Relaxed structures: P42/mnm SnO2(101) on P21/c ZrO2(110)

3 cells of SnO2(101) on 2 of ZrO2(110), with [1-1-1] along [1-10]; the film is strained by −0.4% and −4.8% in the plane and +2.5% along its normal. The learned potential PET-MAD placed the film on the substrate, for up to three pairs of terminations. DFT then relaxed up to 6 Å on each side of the interface, with the rest of the substrate held and the rest of the film rigid, and the same atoms of each slab alone.

The interface (164 O, 42 Sn and 40 Zr atoms), relaxed in r2SCAN+rVV10:
246
Lattice="-0.8306 7.2795 0 -10.6364 0 0 0 0 50.4" pbc="T T F"
O -7.856 4.173 7.141
O -2.538 4.173 7.141
O -10.375 4.269 7.196
O -5.057 4.269 7.196
O -7.554 7.166 7.271
O -2.236 7.166 7.271
O -9.332 0.494 7.477
O -4.014 0.494 7.477
Zr -9.202 2.585 7.514
Zr -3.884 2.585 7.514
Zr -9.099 5.926 7.641
Zr -3.781 5.926 7.641
O -10.879 2.266 8.636
O -5.561 2.266 8.636
Zr -6.532 4.085 8.768
Zr -1.214 4.085 8.768
Zr -5.697 0.221 8.922
Zr -0.379 0.221 8.922
O -8.201 2.708 9.165
O -2.883 2.708 9.165
O -10.58 5.817 9.231
O -5.261 5.817 9.231
O -7.942 5.721 9.347
O -2.624 5.721 9.347
O -6.898 0.65 10.695
O -1.58 0.65 10.695
O -9.55 0.74 10.776
O -4.232 0.74 10.776
O -6.539 3.644 10.866
O -1.221 3.644 10.866
Zr -9.193 6.253 11.006
Zr -3.875 6.253 11.006
Zr -8.265 2.401 11.21
Zr -2.947 2.401 11.21
O -9.199 4.216 11.45
O -3.881 4.216 11.45
O -10.942 5.966 12.179
O -5.623 5.966 12.179
Zr -5.677 0.512 12.487
Zr -0.359 0.512 12.487
Zr -10.941 3.964 12.68
Zr -5.623 3.964 12.68
O -8.283 6.591 12.786
O -2.964 6.591 12.786
O -9.709 2.185 12.895
O -7.05 2.24 12.948
O -4.391 2.185 12.895
O -1.732 2.24 12.948
O -6.909 4.419 14.341
O -1.591 4.419 14.341
O -9.568 4.474 14.394
O -4.25 4.474 14.394
O -5.676 0.068 14.503
O -0.358 0.068 14.503
Zr -8.336 2.695 14.609
Zr -3.018 2.695 14.609
Zr -8.282 6.147 14.802
Zr -2.963 6.147 14.802
O -8.335 0.693 15.11
O -3.017 0.693 15.11
O -10.111 2.43 15.817
O -4.793 2.43 15.817
Zr -10.995 4.255 16.126
Zr -5.677 4.255 16.126
Zr -10.11 0.428 16.318
Zr -4.792 0.428 16.318
O -7.452 3.055 16.425
O -2.134 3.055 16.425
O -9.709 5.928 16.533
O -4.391 5.928 16.533
O -7.05 5.983 16.586
O -1.732 5.983 16.586
O -8.738 0.938 18.032
O -6.079 0.883 17.979
O -3.419 0.938 18.032
O -0.76 0.883 17.979
O -10.995 3.811 18.141
O -5.676 3.811 18.141
Zr -8.336 6.438 18.247
Zr -3.018 6.438 18.247
Zr -7.451 2.611 18.44
Zr -2.133 2.611 18.44
O -8.335 4.436 18.749
O -3.017 4.436 18.749
O -10.156 6.172 19.4
O -4.792 6.163 19.454
Zr -10.157 0.74 19.764
Zr -4.848 0.705 19.755
Zr -4.766 4.129 19.929
Zr -10.12 4.2 19.944
O -7.489 6.832 20.113
O -2.157 6.855 20.069
O -3.532 2.324 20.159
O -8.878 2.436 20.169
O -6.232 2.45 20.226
O -0.88 2.476 20.246
O -3.349 4.513 21.502
O -6.081 4.62 21.555
O -0.742 4.656 21.652
O -8.749 4.871 21.729
O -10.073 0.201 21.757
O -4.834 0.322 21.783
Zr -7.566 2.983 21.85
Zr -2.099 2.898 21.991
Zr -2.097 6.314 22.025
Zr -7.399 6.494 22.2
O -7.522 1.044 22.44
O -1.996 0.943 22.51
O -9.482 2.751 22.896
O -3.865 2.583 23.15
Zr -4.818 4.41 23.212
O -3.605 5.995 23.304
Zr -10.14 4.7 23.382
Zr -3.832 0.521 23.558
Zr -9.416 0.861 23.586
O -6.923 3.645 23.736
O -1.321 3.586 23.904
O -5.977 6.152 23.854
O -0.855 6.302 23.973
O -8.839 6.385 23.989
O -5.426 1.167 24.921
O -0.28 1.318 25.133
O -8.204 1.627 25.257
O -9.744 4.029 25.328
O -4.536 4.076 25.299
O -3.522 7.068 25.446
Sn -7.787 3.643 25.545
Sn -0.951 3.099 25.874
Sn -1.513 6.775 25.939
Sn -8.156 7.224 25.86
O -7.077 5.532 26.121
Sn -4.987 5.859 26.099
Sn -4.631 2.285 26.358
O -1.684 4.861 26.717
O -10.143 6.74 26.679
O -2.637 2.266 26.755
O -6.526 3.124 26.959
O -4.638 0.215 27.083
O -0.321 2.483 27.799
O -7.206 0.24 27.923
O -4.354 5.017 27.889
O -2.182 7.108 27.911
O -8.854 4.527 27.977
O -4.779 2.321 28.385
Sn -9.604 6.343 28.648
Sn -2.014 1.586 28.699
Sn -2.432 5.228 28.71
Sn -9.264 2.81 28.842
Sn -5.881 3.967 28.801
Sn -5.388 0.406 28.874
O -9.365 0.878 29.549
O -11.214 5.421 29.542
O -3.507 0.494 29.614
O -7.405 2.92 29.626
O -2.474 3.357 29.576
O -6.423 5.74 29.582
O -6.161 0.729 30.668
O -1.312 1.026 30.663
O -9.983 3.156 30.668
O -5.135 3.453 30.663
O -3.169 5.582 30.668
O -8.957 5.879 30.663
Sn -2.909 0.061 31.497
Sn -10.138 1.274 31.497
Sn -6.731 2.487 31.497
Sn -3.325 3.701 31.497
Sn -10.553 4.914 31.497
Sn -7.147 6.127 31.497
O -8.326 1.516 32.329
O -3.481 1.819 32.325
O -1.512 3.943 32.329
O -7.303 4.245 32.325
O -5.334 6.369 32.329
O -11.126 6.672 32.325
O -0.282 1.639 33.39
O -6.07 1.935 33.385
O -4.105 4.065 33.39
O -9.893 4.362 33.385
O -7.927 6.492 33.39
O -3.079 6.788 33.385
Sn -7.667 0.97 34.219
Sn -4.26 2.183 34.219
Sn -0.853 3.397 34.219
Sn -8.082 4.61 34.219
Sn -4.675 5.823 34.219
Sn -1.268 7.036 34.219
O -4.416 0.302 35.047
O -8.239 2.728 35.047
O -1.425 5.155 35.047
O -2.447 2.425 35.051
O -6.269 4.852 35.051
O -10.092 7.278 35.051
O -1.218 0.121 36.112
O -7.005 0.418 36.107
O -5.04 2.548 36.112
O -10.828 2.845 36.107
O -8.862 4.974 36.112
O -4.014 5.271 36.107
Sn -5.195 0.666 36.941
Sn -1.788 1.879 36.941
Sn -9.018 3.093 36.941
Sn -5.61 4.306 36.941
Sn -2.203 5.519 36.941
Sn -9.432 6.732 36.941
O -3.382 0.908 37.773
O -9.174 1.211 37.769
O -7.205 3.335 37.773
O -2.36 3.637 37.769
O -11.027 5.761 37.773
O -6.182 6.064 37.769
O -5.98 1.038 38.82
O -1.104 1.315 38.808
O -9.803 3.464 38.82
O -4.926 3.741 38.808
O -2.989 5.891 38.82
O -8.748 6.168 38.808
Sn -2.674 0.361 39.663
Sn -9.96 1.612 39.665
Sn -6.496 2.788 39.663
Sn -3.146 4.039 39.665
Sn -10.319 5.215 39.663
Sn -6.968 6.465 39.665
O -8.123 1.843 40.433
O -3.257 2.136 40.422
O -1.309 4.269 40.433
O -7.08 4.562 40.422
O -5.132 6.696 40.433
O -10.902 6.989 40.422
O -10.712 1.944 41.601
O -5.86 2.249 41.598
O -3.898 4.37 41.601
O -9.682 4.676 41.598
O -7.721 6.797 41.601
O -2.869 7.102 41.598
Sn -7.618 1.339 42.344
Sn -3.92 2.363 42.337
Sn -0.804 3.765 42.344
Sn -7.743 4.789 42.337
Sn -4.626 6.192 42.344
Sn -0.929 7.216 42.337
O -4.264 0.636 43.235
O -8.087 3.062 43.235
O -1.273 5.489 43.235
O -9.008 0.282 43.265
O -2.194 2.709 43.265
O -6.016 5.136 43.265

The strained slab of P42/mnm SnO2(101) alone (84 O and 42 Sn atoms), relaxed in r2SCAN+rVV10:
126
Lattice="-0.8306 7.2795 0 -10.6364 0 0 0 0 32" pbc="T T F"
O -0.172 1.336 6.995
O -6.058 1.682 6.966
O -3.994 3.762 6.995
O -9.88 4.109 6.966
O -7.816 6.189 6.995
O -3.066 6.535 6.966
Sn -7.454 0.633 7.88
Sn -4.333 2.032 7.887
Sn -0.64 3.06 7.88
Sn -8.155 4.459 7.887
Sn -4.463 5.486 7.88
Sn -1.341 6.886 7.886
O -4.359 0.027 8.62
O -2.393 2.142 8.619
O -8.18 2.454 8.62
O -6.215 4.569 8.619
O -1.367 4.88 8.62
O -10.038 6.995 8.619
O -6.943 0.131 9.784
O -4.995 2.266 9.794
O -10.765 2.557 9.784
O -8.817 4.692 9.794
O -3.951 4.984 9.784
O -2.003 7.118 9.794
Sn -5.11 0.363 10.558
Sn -1.756 1.611 10.56
Sn -8.932 2.789 10.558
Sn -5.579 4.038 10.56
Sn -2.118 5.216 10.558
Sn -9.401 6.464 10.56
O -3.327 0.65 11.406
O -9.09 0.934 11.396
O -7.149 3.076 11.406
O -2.276 3.361 11.396
O -10.972 5.503 11.406
O -6.098 5.787 11.396
O -5.894 0.763 12.45
O -1.046 1.06 12.445
O -9.717 3.19 12.45
O -4.868 3.487 12.445
O -2.903 5.616 12.45
O -8.691 5.913 12.445
Sn -2.642 0.095 13.279
Sn -9.872 1.308 13.279
Sn -6.465 2.521 13.279
Sn -3.058 3.735 13.279
Sn -10.287 4.948 13.279
Sn -6.88 6.161 13.279
O -8.059 1.55 14.111
O -3.215 1.853 14.107
O -1.245 3.977 14.111
O -7.037 4.279 14.107
O -5.067 6.403 14.111
O -10.859 6.706 14.107
O -10.652 1.673 15.172
O -5.804 1.969 15.167
O -3.838 4.099 15.172
O -9.626 4.396 15.167
O -7.661 6.526 15.172
O -2.812 6.822 15.167
Sn -7.4 1.004 16.001
Sn -3.993 2.217 16.001
Sn -0.586 3.431 16.001
Sn -7.816 4.644 16.001
Sn -4.408 5.857 16.001
Sn -1.002 7.07 16.001
O -8.995 0.033 16.833
O -4.15 0.336 16.829
O -2.18 2.459 16.833
O -7.972 2.762 16.829
O -6.003 4.886 16.833
O -1.158 5.189 16.829
O -0.951 0.155 17.894
O -6.739 0.452 17.889
O -4.774 2.582 17.894
O -10.561 2.879 17.889
O -8.596 5.008 17.894
O -3.747 5.305 17.889
Sn -4.929 0.7 18.723
Sn -1.521 1.913 18.723
Sn -8.751 3.127 18.723
Sn -5.344 4.34 18.723
Sn -1.937 5.553 18.723
Sn -9.166 6.766 18.723
O -3.116 0.942 19.555
O -8.908 1.245 19.551
O -6.938 3.369 19.555
O -2.094 3.671 19.551
O -10.76 5.795 19.555
O -5.916 6.098 19.551
O -5.714 1.072 20.602
O -0.837 1.349 20.59
O -9.536 3.498 20.602
O -4.66 3.775 20.59
O -2.722 5.925 20.602
O -8.482 6.202 20.59
Sn -2.407 0.396 21.445
Sn -9.693 1.647 21.447
Sn -6.23 2.822 21.445
Sn -2.879 4.073 21.447
Sn -10.052 5.248 21.445
Sn -6.701 6.5 21.447
O -7.857 1.877 22.215
O -2.991 2.17 22.204
O -1.043 4.303 22.215
O -6.813 4.596 22.204
O -4.865 6.73 22.215
O -10.636 7.023 22.204
O -10.446 1.978 23.383
O -5.594 2.283 23.38
O -3.632 4.404 23.383
O -9.416 4.71 23.38
O -7.454 6.831 23.383
O -2.602 7.136 23.38
Sn -7.351 1.373 24.126
Sn -3.654 2.397 24.119
Sn -0.537 3.799 24.126
Sn -7.476 4.823 24.119
Sn -4.36 6.226 24.126
Sn -11.299 7.25 24.119
O -8.741 0.316 25.047
O -3.998 0.67 25.018
O -1.927 2.743 25.047
O -7.82 3.096 25.018
O -5.75 5.17 25.047
O -1.006 5.523 25.018
